Relaxed surfaces of WMoO6 (P21)

Miller indices refer to the conventional cell with roughly a = 5.2 Å, b = 5.1 Å, c = 7.6 Å, beta = 90.5°. A slab's termination, or an adsorbate's site, needn't be the most stable one. Unless it was free, the lattice is the bulk crystal's, which may come from another functional.

A (102) slab (8 Mo, 48 O and 8 W atoms), relaxed in r2SCAN+rVV10:
64
Lattice="5.0585 0 0 0 13.2684 0 0 0 26.0508" pbc="T T F"
O 2.858 2.988 6.768
O 2.06 9.588 6.813
O 0.488 0.438 7.747
O 4.472 7.105 7.786
O 0.86 4.741 7.919
O 4.107 11.341 7.87
W 2.294 3.637 8.231
Mo 2.655 10.257 8.231
Mo 4.981 12.684 8.938
O 3.564 4.683 8.962
W 4.987 6.07 9.015
O 1.429 11.327 8.953
O 1.931 2.32 9.357
O 3.017 8.973 9.386
O 3.533 0.22 9.56
O 1.469 6.85 9.604
O 0.99 0.115 10.451
O 3.979 6.765 10.469
O 0.529 4.534 10.726
O 4.443 11.169 10.7
W 2.493 7.758 11.038
Mo 2.368 1.108 11.052
O 3.994 2.332 11.057
O 0.969 8.963 11.113
O 1.46 2.288 12.019
Mo 4.899 3.572 11.986
O 3.515 8.927 12.011
W 5.012 10.215 12.029
O 3.005 0.063 12.283
O 1.968 6.698 12.325
O 3.555 4.557 12.577
O 1.393 11.193 12.607
O 3.922 11.053 13.444
O 1.025 4.421 13.474
O 4.497 2.28 13.725
O 0.475 8.915 13.768
O 0.986 0.051 14.04
O 3.99 6.69 14.032
W 2.483 12.031 14.022
Mo 2.37 5.406 14.065
O 3.498 0.014 14.938
W 5.022 1.22 15.013
O 1.464 6.645 14.994
Mo 4.897 7.869 14.999
O 3.058 4.443 15.325
O 1.914 11.077 15.351
O 1.45 2.213 15.582
O 3.519 8.863 15.6
O 3.998 2.127 16.447
O 1.004 8.757 16.491
O 0.488 0.005 16.665
O 4.46 6.658 16.694
W 2.458 2.908 17.036
O 1.035 4.295 17.089
Mo 2.452 9.562 17.113
O 3.958 10.919 17.098
W 4.823 5.34 17.82
Mo 0.126 11.989 17.82
O 3.389 4.236 18.131
O 1.578 10.905 18.181
O 1.942 1.873 18.265
O 3.017 8.54 18.303
O 4.59 12.658 19.237
O 0.329 5.99 19.283

A (10-2) slab (8 Mo, 48 O and 8 W atoms), relaxed in r2SCAN+rVV10:
64
Lattice="5.0585 0 0 0 12.707 0 0 0 27.1075" pbc="T T F"
O 4.964 1.834 7.013
O 5.046 8.146 6.975
O 1.907 4.161 8.045
O 3.067 10.538 8.033
Mo 4.995 1.1 8.519
O 3.955 5.96 8.514
W 5.017 7.445 8.52
O 0.995 12.311 8.473
O 3.345 0.516 8.917
O 1.621 6.851 8.937
Mo 2.482 11.427 9.315
W 2.436 5.078 9.358
O 0.483 2.274 9.723
O 4.481 8.661 9.692
O 3.532 3.916 10.236
O 1.462 10.263 10.199
O 4.006 11.18 10.539
O 0.975 4.782 10.559
O 1.933 0.094 11.163
O 3.037 6.459 11.182
W 5.045 3.443 11.433
Mo 4.896 9.854 11.419
O 3.936 1.878 11.828
O 1.024 8.212 11.802
O 1.428 2.624 12.192
O 3.541 9.013 12.165
W 2.493 0.982 12.537
Mo 2.372 7.305 12.528
O 4.506 4.403 12.789
O 0.477 10.753 12.755
O 1.462 6.028 13.381
O 3.514 12.413 13.386
O 0.985 0.547 13.722
O 3.991 6.933 13.726
O 1.977 8.558 14.318
O 3.006 2.208 14.352
Mo 4.901 5.655 14.58
W 5.022 11.979 14.57
O 1.012 3.948 14.942
O 3.957 10.337 14.916
O 3.553 4.749 15.305
O 1.407 11.082 15.279
Mo 2.367 3.107 15.689
W 2.515 9.518 15.675
O 4.462 0.159 15.944
O 0.508 6.502 15.926
O 3.505 8.179 16.548
O 1.477 1.781 16.568
O 3.991 2.698 16.909
O 1.002 9.044 16.871
O 1.951 4.3 17.415
O 3.012 10.686 17.384
W 4.966 7.883 17.749
Mo 5.011 1.534 17.793
O 4.15 6.11 18.171
O 0.816 12.445 18.19
O 3.524 0.65 18.635
W 2.487 5.516 18.587
O 1.426 7.001 18.594
Mo 2.466 11.861 18.588
O 0.538 2.423 19.075
O 4.436 8.8 19.062
O 2.517 4.815 20.132
O 2.435 11.127 20.094

A (102) slab (12 Mo, 72 O and 12 W atoms), relaxed in r2SCAN+rVV10 with the first 32 atoms held:
96
Lattice="5.0585 0 0 0 13.2684 0 0 0 32.0985" pbc="T T F"
O 3.954 11.076 13.418
O 0.99 4.463 13.452
O 4.534 2.265 13.722
O 0.434 8.899 13.74
W 2.521 12.025 14.041
O 0.993 0.005 14.118
Mo 2.353 5.396 14.078
O 4.003 6.624 14.078
W 5.05 1.243 15.033
O 1.474 6.644 14.997
Mo 4.883 7.872 14.997
O 3.522 13.263 14.957
O 2.964 4.369 15.335
O 2.005 11.003 15.353
O 3.519 8.806 15.623
O 1.424 2.192 15.657
O 3.954 2.098 16.442
O 0.99 8.753 16.476
O 4.534 6.556 16.746
O 0.434 13.19 16.764
W 2.521 3.048 17.065
O 0.993 4.296 17.142
Mo 2.353 9.687 17.102
O 4.003 10.915 17.102
O 3.522 4.285 17.981
O 1.474 10.935 18.021
Mo 4.883 12.163 18.021
W 5.05 5.534 18.057
O 2.005 2.026 18.377
O 2.964 8.66 18.359
O 3.519 13.096 18.647
O 1.424 6.483 18.681
O 2.863 2.982 6.766
O 2.062 9.611 6.802
O 0.477 0.464 7.758
O 4.498 7.122 7.775
O 0.861 4.74 7.911
O 4.119 11.352 7.865
W 2.299 3.641 8.226
Mo 2.661 10.271 8.222
O 3.563 4.702 8.943
O 1.444 11.355 8.944
Mo 4.981 12.694 8.94
W 4.999 6.078 9.003
O 1.946 2.331 9.365
O 3.014 8.981 9.371
O 3.529 0.213 9.576
O 1.484 6.842 9.604
O 0.987 0.134 10.457
O 3.994 6.779 10.457
O 0.509 4.542 10.713
O 4.472 11.18 10.685
W 2.507 7.762 11.035
Mo 2.369 1.114 11.063
O 4.005 2.317 11.058
O 0.977 8.958 11.1
O 1.472 2.313 12.019
Mo 4.895 3.577 11.977
O 3.521 8.947 11.991
W 5.037 10.222 12.014
O 2.98 0.071 12.312
O 1.999 6.707 12.333
O 3.532 4.526 12.581
O 1.418 11.178 12.617
O 3.947 6.381 19.482
O 1.002 13.033 19.518
O 0.451 4.22 19.787
O 4.529 10.852 19.765
Mo 2.366 0.714 20.122
O 4.001 1.978 20.079
W 2.508 7.337 20.084
O 0.991 8.612 20.108
O 1.476 1.974 21.04
Mo 4.899 3.176 21.036
O 3.506 8.601 20.998
W 5.037 9.797 21.064
O 1.943 6.379 21.413
O 3.038 13.017 21.385
O 3.517 4.157 21.641
O 1.465 10.78 21.642
O 1 4.077 22.523
O 4.013 10.717 22.495
O 4.475 1.959 22.734
O 0.485 8.578 22.728
W 2.47 11.481 23.096
Mo 2.452 4.865 23.158
O 3.974 6.204 23.155
O 1.034 12.857 23.155
W 4.829 0.65 23.873
Mo 0.132 7.288 23.877
O 1.589 6.207 24.234
O 3.391 12.819 24.187
O 3.006 3.826 24.34
O 1.969 10.437 24.324
O 0.334 1.309 25.332
O 4.591 7.948 25.297
